Relaxed structures: Fm-3m PbS(100) on Fm-3m HfO2(111)

3 cells of PbS(100) on 5 of HfO2(111), with [001] along [1-21]; the film is strained by +3.8% and −0.1% in the plane and −0.4% along its normal. The learned potential PET-MAD placed the film on the substrate, for up to three pairs of terminations. DFT then relaxed up to 6 Å on each side of the interface, with the rest of the substrate held and the rest of the film rigid, and the same atoms of each slab alone.

The strained slab of Fm-3m PbS(100) alone (24 Pb and 24 S atoms), relaxed in r2SCAN+rVV10:
48
Lattice="0 6.1702 0 -8.9059 -3.0851 0 0 0 34.56" pbc="T T F"
Pb -4.249 0.105 6.94
Pb -7.209 3.443 6.942
Pb -1.281 3.457 6.947
S -7.2 0.052 6.985
S -1.239 0.065 6.978
S -4.218 3.51 6.981
Pb -7.206 0.242 9.746
S -4.228 0.245 9.711
Pb -1.263 0.245 9.742
S -7.194 3.278 9.706
Pb -4.229 3.337 9.749
S -1.259 3.282 9.711
S -7.205 0.247 12.837
Pb -4.236 0.247 12.837
S -1.268 0.247 12.837
Pb -7.205 3.332 12.837
S -4.236 3.332 12.837
Pb -1.268 3.332 12.837
Pb -7.205 0.247 15.799
S -4.236 0.247 15.799
Pb -1.268 0.247 15.799
S -7.205 3.332 15.799
Pb -4.236 3.332 15.799
S -1.268 3.332 15.799
S -7.205 0.247 18.761
Pb -4.236 0.247 18.761
S -1.268 0.247 18.761
Pb -7.205 3.332 18.761
S -4.236 3.332 18.761
Pb -1.268 3.332 18.761
Pb -7.205 0.247 21.723
S -4.236 0.247 21.723
Pb -1.268 0.247 21.723
S -7.205 3.332 21.723
Pb -4.236 3.332 21.723
S -1.268 3.332 21.723
Pb -4.232 0.238 24.815
Pb -7.201 3.323 24.815
Pb -1.264 3.323 24.815
S -7.196 0.197 24.854
S -1.259 0.197 24.854
S -4.227 3.282 24.854
S -4.228 0.082 27.582
Pb -7.207 0.382 27.62
Pb -1.269 0.382 27.62
S -7.197 3.167 27.582
S -1.259 3.167 27.582
Pb -4.238 3.467 27.62
